Relaxed surfaces of Be2GaCuTe4 (I-4)

Miller indices refer to the conventional cell with roughly a = 5.8 Å, c = 11.7 Å. A slab's termination, or an adsorbate's site, needn't be the most stable one. Unless it was free, the lattice is the bulk crystal's, which may come from another functional.

A (102) slab (10 Be, 5 Cu, 5 Ga and 20 Te atoms), relaxed in r2SCAN with the first 8 atoms held:
40
Lattice="5.8424 0 0 0 16.4932 0 0 0 22.6784" pbc="T T F"
Te 1.43 0.107 11.253
Be 2.921 2.054 11.31
Te 1.582 4.108 11.259
Be 2.921 6.177 11.31
Cu 2.921 10.3 11.31
Te 1.339 12.311 11.303
Ga 2.921 14.424 11.31
Te 1.491 8.181 11.425
Te 1.45 4.304 6.832
Te 1.155 0.007 7.048
Te 1.469 8.243 7.086
Te 1.334 12.258 7.116
Ga 2.425 2.112 7.728
Be 2.546 6.208 7.712
Be 2.502 10.329 7.743
Cu 2.455 14.44 7.693
Cu 0.167 4.086 9.094
Te 4.361 10.439 9.214
Be 0.06 12.401 9.152
Te 4.488 14.414 9.174
Be 0 16.447 9.207
Te 4.314 6.083 9.275
Ga 5.804 8.258 9.257
Te 4.445 2.034 9.361
Te 4.282 1.96 13.346
Te 4.347 6.277 13.328
Te 4.567 10.294 13.278
Ga 0 4.103 13.425
Be 0.033 8.179 13.426
Be 5.821 12.41 13.364
Cu 0.161 0.014 13.511
Te 4.436 14.422 13.468
Ga 2.519 10.309 14.818
Be 2.461 1.963 14.921
Be 2.538 14.511 14.896
Cu 2.458 6.093 14.961
Te 1.316 12.505 15.455
Te 1.331 3.951 15.647
Te 1.249 8.22 15.556
Te 1.53 16.446 15.708

A (100) slab (8 Be, 4 Cu, 4 Ga and 16 Te atoms), relaxed in r2SCAN:
32
Lattice="5.8424 0 0 0 11.64 0 0 0 25.8836" pbc="T T F"
Te 1.928 10.81 7.079
Te 4.045 1.138 7.24
Ga 0.827 4.923 8.531
Be 0.106 0.048 8.55
Cu 2.581 9.234 8.858
Be 3.178 2.534 8.962
Te 4.198 4.442 9.909
Te 1.317 1.56 10.032
Te 4.643 10.133 10.01
Te 1.483 7.319 10.059
Cu 5.704 3.062 11.485
Be 2.912 5.913 11.458
Be 0.094 8.697 11.512
Ga 2.956 11.624 11.476
Te 4.384 7.348 12.825
Te 1.548 4.375 12.878
Te 1.373 10.195 13.006
Te 4.38 1.528 13.059
Be 0.01 0.093 14.425
Be 2.828 2.877 14.372
Ga 5.808 5.804 14.408
Cu 3.059 8.882 14.399
Te 1.438 1.499 15.824
Te 4.121 4.313 15.874
Te 1.604 7.38 15.851
Te 4.566 10.262 15.974
Be 5.585 8.354 16.922
Cu 0.34 3.414 17.026
Be 2.815 5.868 17.333
Ga 2.094 10.743 17.352
Te 4.719 6.958 18.643
Te 0.993 4.99 18.805

A (110) slab (6 Be, 3 Cu, 3 Ga and 12 Te atoms), relaxed in r2SCAN with the first 8 atoms held:
24
Lattice="7.1372 0 0 -2.3546 6.7376 0 0 0 24.7603" pbc="T T F"
Be 0 0 11.326
Ga 2.391 3.369 11.326
Te 2.429 6.007 11.261
Te -0.087 2.462 11.39
Te -1.172 5.819 13.284
Cu 3.569 0 13.391
Be -1.177 3.369 13.391
Te 3.648 2.555 13.499
Te 0.074 2.745 6.774
Te 2.241 5.949 7.128
Be 2.072 3.607 7.708
Ga 6.797 0.459 7.871
Te 3.582 2.453 9.123
Cu -1.044 3.173 9.1
Be 1.184 6.729 9.247
Te -1.096 5.835 9.385
Te 0.059 2.621 15.342
Te 2.319 5.819 15.507
Ga -2.338 6.72 15.529
Be 2.415 3.349 15.553
Be 3.226 0.271 16.991
Cu 5.59 3.612 16.985
Te 3.406 2.533 17.573
Te -1.165 5.996 17.711

A (103) slab (8 Be, 4 Cu, 4 Ga and 16 Te atoms), relaxed in r2SCAN with the first 12 atoms held:
32
Lattice="5.8424 0 0 -2.9212 10.5202 0 0 0 26.8018" pbc="T T F"
Te 1.43 6.152 11.154
Be 2.921 8.049 11.591
Te 1.582 10.074 11.944
Be 0 1.573 12.399
Te 4.412 3.515 12.905
Cu 0 5.616 13.208
Te -1.582 7.589 13.594
Ga 0 9.659 14.016
Te 1.43 1.285 14.386
Be 2.921 3.182 14.824
Te 1.582 5.207 15.177
Be 2.921 7.226 15.632
Te 1.158 6.828 7.037
Te 4.363 0.589 7.697
Ga 2.363 8.75 8.076
Te 4.413 4.396 8.609
Be -0.355 2.294 8.873
Be 0.002 6.367 9.078
Te -1.427 8.38 9.684
Cu 0.107 10.459 9.832
Te 1.41 1.899 10.407
Ga 2.943 4.048 10.735
Te 1.543 9.227 16.146
Cu 0.157 0.763 16.579
Te 4.268 2.699 16.833
Ga 0.049 4.764 17.279
Te -1.416 6.992 17.595
Be -0.301 9.139 17.627
Be 2.447 2.387 18.386
Te 1.498 0.282 18.767
Cu 2.798 5.841 18.962
Te 1.223 4.116 19.551

A (110) slab (12 Be, 6 Cu, 6 Ga and 24 Te atoms), relaxed in r2SCAN:
48
Lattice="8.2625 0 0 0 11.64 0 0 0 26.7826" pbc="T T F"
Te 2.431 1.454 6.71
Te 6.238 1.57 7.182
Be 4.239 0.405 7.758
Ga 0.338 0.886 8.099
Te 8.11 4.263 9.013
Cu 1.906 2.651 9.057
Be 6.04 2.969 9.25
Te 4.019 4.264 9.198
Te 4.139 10.112 9.167
Te 0.115 10.173 9.363
Cu 6.249 8.941 9.781
Be 2.12 9.036 9.787
Ga 0.012 5.596 11.21
Be 4.099 5.591 11.173
Te 2.168 7.174 11.225
Te 6.313 1.457 11.268
Te 1.969 1.368 11.353
Te 6.099 7.101 11.426
Be 8.231 11.561 11.439
Ga 4.199 11.583 11.459
Te 4.071 4.195 13.234
Cu 2.051 8.625 13.344
Te 8.167 10.027 13.322
Be 2.079 2.776 13.369
Cu 6.211 2.805 13.438
Be 6.183 8.596 13.414
Te 0.095 4.207 13.46
Te 4.192 10.015 13.549
Be 0.031 5.741 15.343
Ga 4.063 5.763 15.324
Te 2.164 1.281 15.357
Te 6.294 7.188 15.429
Te 1.95 7.277 15.515
Te 6.095 1.354 15.558
Be 4.164 11.411 15.609
Ga 8.251 11.416 15.573
Cu 2.013 3.121 17.001
Be 6.143 3.216 16.995
Te 8.148 4.353 17.42
Be 2.223 8.789 17.533
Te 4.123 4.292 17.615
Te 4.243 10.084 17.585
Cu 6.356 8.471 17.726
Te 0.153 10.083 17.769
Ga 7.924 6.706 18.684
Be 4.023 6.225 19.025
Te 2.024 7.39 19.6
Te 5.831 7.274 20.072
